Relaxed point defects in Zn2Al6Cu3Li3SeS13 (P1)

Each is one defect in a periodic cell, named by the atoms that it adds and removes. Nearby atoms may have rearranged, and its site needn't be the most stable one. Unless it was free, the lattice is the bulk crystal's, which may come from another functional.

P in place of one S atom (Al24Cu12Li12PS51Se4Zn8, atomic moments summing to 0.5 μB), relaxed in r2SCAN:
112
Lattice="0.0062 -10.8659 0.0047 10.7942 5.4267 0.0029 0.0073 2.7079 18.3713" pbc="T T T"
Zn 5.353 -5.454 0.033
Zn 5.35 -0.026 0.032
Zn 10.749 -0.028 0.039
Zn 10.747 5.403 0.033
Se 1.362 -9.48 1.426
S 4.001 -6.786 1.403
Se 1.362 -4.047 1.421
Se 6.753 -4.049 1.429
S 3.999 -1.351 1.407
S 9.394 -1.356 1.407
Se 6.754 1.382 1.422
S 9.395 4.076 1.406
Al 2.729 -5.475 2.737
Al 8.125 -5.479 2.739
Al 2.725 -0.041 2.739
Al 8.123 -0.044 2.74
Cu 5.301 -2.638 2.794
Cu 10.702 -2.642 2.794
Cu 5.299 2.794 2.789
Cu 10.703 2.791 2.79
S 1.37 -6.768 4.027
S 6.77 -6.773 4.031
S 4.042 -4.145 4.03
S 9.438 -4.146 4.03
S 1.368 -1.337 4.027
S 6.765 -1.34 4.027
S 4.041 1.289 4.032
S 9.44 1.29 4.028
Cu 2.709 -8.166 5.316
Al 0.018 -5.441 5.285
Al 5.416 -5.448 5.288
Cu 2.707 -2.739 5.313
Cu 8.1 -2.742 5.314
Al 0.011 -0.013 5.278
Al 5.413 -0.019 5.289
Cu 8.106 2.693 5.314
S 4.115 -6.797 6.569
S 1.313 -4.102 6.576
S 6.706 -4.105 6.581
S 4.115 -1.381 6.565
S 9.498 -1.364 6.557
S 1.3 1.332 6.562
S 6.708 1.327 6.571
S 9.508 4.062 6.567
Al 0.013 -2.733 7.833
Al 5.407 -2.74 7.848
Al 10.791 -2.736 7.82
Cu 2.698 -0.034 7.84
Al 5.394 2.686 7.828
Cu 2.717 -5.453 7.876
Cu 8.112 -5.458 7.868
Cu 8.109 -0.02 7.867
S 1.363 -6.904 9.087
S 4.046 -4.014 9.142
S 9.43 -3.999 9.114
S 1.386 -1.469 9.108
S 6.782 -1.469 9.118
S 4.016 1.409 9.075
S 9.441 1.427 9.113
S 6.793 3.943 9.09
Li 0.041 -5.438 10.442
Li 5.539 -5.417 10.424
Al 2.71 -2.725 10.448
Al 8.125 -2.716 10.446
Li 0.004 -0.021 10.428
Li 5.398 -0.004 10.428
Al 2.684 2.686 10.402
Al 8.116 2.694 10.436
S 1.47 1.327 11.745
S 6.906 1.318 11.741
P 3.959 -6.82 11.776
S 1.469 -4.051 11.771
S 6.906 -4.055 11.786
S 3.942 -1.365 11.755
S 9.359 -1.368 11.76
S 9.319 4.068 11.759
Li 0.038 -8.155 13.062
Al 2.694 -5.411 13.11
Li 5.392 -2.727 13.08
Al 2.713 -0.004 13.07
Al 8.127 -0.019 13.083
Li 5.54 2.687 13.089
Li 10.792 2.72 13.076
Al 8.117 5.438 13.093
S 1.327 -6.667 14.41
S 4.054 -4.161 14.438
S 1.349 -1.237 14.386
S 6.743 -1.244 14.384
S 9.463 1.236 14.405
S 4.079 1.254 14.37
S 6.765 4.213 14.419
S 9.479 6.677 14.4
Al 5.403 -5.422 15.726
Li 2.686 -2.697 15.717
Li 8.097 -2.717 15.694
Al 0.018 0 15.717
Al 5.409 -0.001 15.707
Al 10.793 -0.011 15.737
Li 2.7 2.73 15.678
Li 8.104 2.72 15.71
S 1.267 -4.1 17.037
S 6.675 -4.096 17.038
S 4.125 -1.31 17.028
S 9.508 -1.331 17.042
S 1.278 1.34 17.025
S 6.667 1.332 17.026
S 4.121 4.11 17.026
S 9.525 4.112 17.033
Zn 2.729 -5.401 18.317
Zn 2.728 0.039 18.319
Zn 8.118 0.031 18.324
Zn 8.123 5.465 18.319

P in place of one S atom (Al24Cu12Li12PS51Se4Zn8, charge +1), loosely relaxed in r2SCAN:
112
Lattice="0.0062 -10.8659 0.0047 10.7942 5.4267 0.0029 0.0073 2.7079 18.3713" pbc="T T T"
Zn 10.789 -5.442 0.011
Se 1.358 -9.446 1.442
S 4.006 -6.779 1.382
Se 1.328 -4.024 1.36
Se 6.777 -4.042 1.391
S 9.416 -1.352 1.409
S 3.997 -1.316 1.375
Se 6.766 1.38 1.393
S 9.438 4.072 1.35
Al 8.169 -5.48 2.646
Al 2.708 -5.434 2.639
Cu 5.351 -2.576 2.712
Al 2.731 -0.024 2.723
Al 8.144 -0.022 2.721
Cu 5.304 2.801 2.752
Cu 10.718 2.813 2.777
Cu 10.694 -2.618 2.866
S 6.863 -6.826 3.926
S 4.015 -4.053 3.885
S 1.4 -6.693 4.033
S 9.448 -4.202 4.037
S 1.381 -1.33 4.021
S 6.775 -1.326 4.027
S 4.07 1.302 4.04
S 9.464 1.309 4.017
Al 5.331 -5.543 4.879
Cu 8.548 -2.385 4.93
Cu 2.365 -8.447 5.007
Al 0.05 -5.372 5.31
Cu 2.707 -2.736 5.304
Al 0.012 -0.061 5.311
Al 5.436 -0.01 5.34
Cu 8.126 2.668 5.325
S 1.331 -4.048 6.611
S 4.116 -1.398 6.569
S 9.56 -1.304 6.6
S 1.291 1.288 6.61
S 6.733 1.342 6.603
S 9.489 4.042 6.594
P 4.483 -6.262 6.862
S 6.194 -4.694 6.875
Al 0.019 -8.158 7.85
Cu 2.724 -5.416 7.925
Al 5.262 -2.8 7.93
Cu 2.745 -0.048 7.899
Cu 8.097 -0.017 7.904
Al 5.518 2.748 7.922
Al 10.797 2.707 7.893
Cu 8.111 -5.529 7.952
S 1.39 -6.897 9.117
S 9.407 -4 9.083
S 6.767 -1.548 9.051
S 4.049 1.469 9.085
S 1.348 -1.418 9.156
S 9.458 1.399 9.158
S 3.925 -3.953 9.293
S 6.864 3.917 9.289
Al 8.094 -2.752 10.445
Li 5.416 -0.032 10.398
Al 2.718 2.707 10.443
Li 0.037 -5.459 10.483
Li 5.403 -5.454 10.486
Li 10.761 5.446 10.473
Al 2.622 -2.652 10.561
Al 8.18 2.637 10.557
S 9.322 -1.393 11.747
S 3.922 -6.796 11.773
S 1.43 -4.064 11.833
S 6.887 -4.1 11.77
S 3.931 -1.318 11.792
S 6.882 1.288 11.785
S 1.482 1.36 11.753
S 9.377 4.047 11.832
Li 5.414 2.704 13.044
Al 2.699 -5.436 13.099
Li 5.393 -2.734 13.054
Li 10.8 -2.734 13.06
Al 8.103 -0.061 13.106
Al 2.713 0.038 13.109
Al 8.112 5.421 13.1
Li 10.799 2.706 13.17
S 1.338 -6.694 14.381
S 4.068 -4.194 14.393
S 6.728 -1.286 14.4
S 1.36 -1.217 14.404
S 9.448 1.199 14.408
S 4.089 1.264 14.406
S 6.728 4.182 14.376
S 9.465 6.677 14.397
Al 0.015 -5.455 15.708
Al 5.408 -5.441 15.706
Li 2.708 -2.706 15.687
Li 8.105 -2.723 15.705
Al 0.012 0.011 15.714
Al 5.416 -0.011 15.708
Li 2.707 2.732 15.679
Li 8.087 2.712 15.668
S 1.278 -4.104 17.004
S 6.676 -4.109 17.018
S 4.124 -1.317 17.022
S 9.527 -1.332 17.031
S 6.682 1.329 17.015
S 1.287 1.353 17.007
S 4.114 4.116 17.016
S 9.512 4.098 16.996
Zn 2.726 -5.398 18.299
Zn 8.151 0.046 18.297
Zn 2.737 0.053 18.291
Zn 8.136 5.46 18.287
Zn 5.371 -2.747 18.365
Zn 5.369 2.69 18.358
Zn 10.749 2.671 18.355

P in place of one S atom (Al48Cu24Li24PS103Se8Zn16, charge -1), relaxed in r2SCAN:
224
Lattice="-10.8036 10.8721 -0.01 -16.1929 -5.4236 -0.0055 0.0104 -2.7251 18.3737" pbc="T T T"
Zn -16.233 -0.011 0.024
Zn -10.849 -0.022 0.034
Zn -5.442 -0.028 0.027
Zn -21.643 5.422 0.019
Zn -16.247 5.411 0.022
Zn -10.842 5.408 0.019
Zn -5.44 5.408 0.026
Zn -10.844 10.839 0.022
Se -14.834 -4.05 1.417
S -17.602 -1.337 1.381
S -12.197 -1.34 1.408
S -6.791 -1.346 1.396
Se -20.233 1.392 1.414
Se -14.836 1.39 1.417
Se -9.434 1.39 1.408
Se -4.038 1.385 1.416
S -22.995 4.085 1.379
S -17.597 4.09 1.397
S -12.201 4.098 1.386
S -6.795 4.087 1.397
Se -20.243 6.826 1.413
Se -14.843 6.821 1.412
Se -9.443 6.821 1.411
S -12.203 9.518 1.394
Al -18.855 -0.027 2.737
Al -8.067 -0.036 2.742
Al -2.67 -0.039 2.743
Al -24.258 5.396 2.731
Al -18.87 5.405 2.736
Al -13.471 5.398 2.737
Al -8.067 5.402 2.736
Cu -16.299 -2.627 2.77
Cu -10.884 -2.617 2.806
Al -13.457 -0.021 2.765
Cu -21.683 2.816 2.779
Cu -16.284 2.808 2.787
Cu -10.879 2.823 2.767
Cu -5.485 2.806 2.79
Cu -16.294 8.241 2.782
Cu -10.893 8.236 2.786
S -17.551 -4.129 4.022
S -12.154 -4.146 4.013
S -20.22 -1.316 4.025
S -14.85 -1.327 4
S -9.409 -1.312 4.016
S -4.031 -1.329 4.031
S -22.944 1.311 4.019
S -17.548 1.307 4.027
S -12.13 1.332 3.998
S -6.746 1.305 4.028
S -25.629 4.111 4.02
S -20.23 4.116 4.021
S -14.826 4.109 4.029
S -9.425 4.115 4.021
S -17.556 6.741 4.02
S -12.155 6.732 4.023
Al -16.176 -5.43 5.294
Cu -18.874 -2.714 5.315
Cu -13.451 -2.701 5.332
Cu -8.105 -2.725 5.319
Al -21.567 0.015 5.285
Al -16.156 0.003 5.287
Al -10.821 -0.037 5.33
Al -5.387 -0.004 5.295
Cu -24.278 2.723 5.31
Cu -18.881 2.722 5.306
Cu -13.48 2.693 5.308
Cu -8.082 2.721 5.314
Al -16.186 5.435 5.28
Al -10.783 5.428 5.289
Al -21.572 5.464 5.29
Cu -13.494 8.141 5.307
S -14.89 -4.094 6.569
S -9.474 -4.101 6.6
S -6.687 -1.355 6.574
S -1.29 -1.365 6.572
S -17.468 -1.347 6.568
P -12.18 -1.346 6.575
S -4.09 1.344 6.577
S -20.279 1.358 6.576
S -14.892 1.355 6.589
S -9.473 1.364 6.564
S -22.881 4.097 6.563
S -17.485 4.092 6.567
S -12.085 4.081 6.565
S -6.676 4.089 6.568
S -14.893 6.778 6.569
S -9.49 6.779 6.574
Al -16.165 -2.713 7.838
Al -10.831 -2.679 7.807
Al -5.392 -2.724 7.837
Al -21.586 2.734 7.827
Al -16.188 2.721 7.827
Al -10.784 2.698 7.827
Al -5.39 2.714 7.836
Al -10.793 8.147 7.832
Cu -13.471 -5.414 7.878
Cu -18.872 0.001 7.859
Cu -13.448 -0.019 7.857
Cu -8.105 -0.008 7.869
Cu -2.688 -0.011 7.866
Cu -18.881 5.432 7.868
Cu -13.485 5.428 7.859
Cu -8.086 5.427 7.866
S -17.558 -3.982 9.108
S -9.39 -1.475 9.134
S -4.019 -1.455 9.119
S -20.209 -1.444 9.109
S -22.954 1.462 9.107
S -17.558 1.456 9.118
S -12.168 1.479 9.133
S -6.761 1.45 9.114
S -25.612 3.988 9.102
S -20.212 3.984 9.119
S -14.823 3.993 9.116
S -9.416 3.98 9.114
S -17.546 6.879 9.118
S -12.165 6.885 9.115
S -12.135 -4.011 9.159
S -14.843 -1.449 9.151
Li -16.176 -5.424 10.433
Al -18.879 -2.713 10.425
Al -13.482 -2.728 10.416
Al -8.077 -2.719 10.44
Li -21.585 0.006 10.43
Li -10.791 -0.018 10.398
Li -5.392 -0.002 10.44
Al -24.285 2.727 10.424
Al -18.886 2.719 10.433
Al -13.486 2.735 10.437
Al -8.093 2.714 10.429
Li -16.187 5.433 10.446
Li -10.789 5.431 10.434
Al -13.495 8.153 10.428
Li -16.19 0.011 10.453
Li -21.577 5.429 10.455
S -12.267 -1.358 11.75
S -9.316 1.349 11.745
S -14.708 -4.076 11.766
S -9.299 -4.078 11.773
S -17.667 -1.357 11.76
S -6.851 -1.363 11.772
S -1.463 -1.361 11.757
S -20.113 1.362 11.756
S -14.708 1.371 11.763
S -3.91 1.356 11.757
S -23.064 4.069 11.762
S -17.662 4.072 11.763
S -12.262 4.089 11.767
S -6.868 4.072 11.756
S -14.715 6.801 11.759
S -9.316 6.792 11.753
Li -10.796 -2.718 13.047
Li -10.793 2.705 13.046
Al -13.485 -5.43 13.079
Li -16.185 -2.717 13.052
Li -5.392 -2.725 13.07
Al -18.889 0.003 13.076
Al -13.483 -0.001 13.067
Al -8.09 -0.002 13.07
Al -2.686 -0.001 13.078
Li -21.59 2.715 13.059
Li -16.19 2.714 13.062
Li -5.397 2.707 13.053
Al -18.885 5.437 13.078
Al -13.49 5.442 13.078
Al -8.094 5.431 13.072
Li -10.796 8.149 13.05
S -14.852 -6.675 14.381
S -17.521 -4.186 14.389
S -12.12 -4.193 14.391
S -6.722 -4.196 14.403
S -20.257 -1.241 14.374
S -14.855 -1.238 14.375
S -9.456 -1.245 14.374
S -4.052 -1.245 14.38
S -22.927 1.243 14.386
S -17.528 1.242 14.389
S -12.127 1.241 14.387
S -6.73 1.238 14.387
S -20.256 4.195 14.378
S -14.858 4.198 14.378
S -9.463 4.189 14.372
S -12.131 6.684 14.389
Al -16.18 -5.433 15.711
Al -10.785 -5.436 15.718
Li -18.892 -2.703 15.685
Li -13.495 -2.708 15.685
Li -8.102 -2.711 15.691
Li -2.698 -2.71 15.696
Al -21.586 -0.003 15.706
Al -16.184 -0.002 15.708
Al -10.788 -0.007 15.706
Al -5.388 -0.006 15.705
Li -24.295 2.733 15.681
Li -18.898 2.726 15.687
Li -13.499 2.723 15.682
Li -8.103 2.72 15.681
Al -16.188 5.43 15.713
Al -10.791 5.43 15.703
S -14.918 -4.098 17.021
S -9.523 -4.101 17.027
S -17.472 -1.314 17.018
S -12.072 -1.318 17.019
S -6.668 -1.324 17.015
S -1.272 -1.326 17.026
S -20.325 1.336 17.014
S -14.923 1.336 17.017
S -9.521 1.329 17.015
S -4.128 1.331 17.015
S -22.877 4.123 17.016
S -17.475 4.115 17.018
S -12.072 4.113 17.012
S -6.678 4.102 17.016
S -14.92 6.767 17.016
S -9.527 6.762 17.012
Zn -18.865 -5.391 18.311
Zn -13.461 -5.388 18.338
Zn -8.066 -5.401 18.333
Zn -24.263 0.039 18.306
Zn -18.865 0.043 18.32
Zn -13.468 0.032 18.325
Zn -8.062 0.029 18.318
Zn -13.466 5.463 18.318
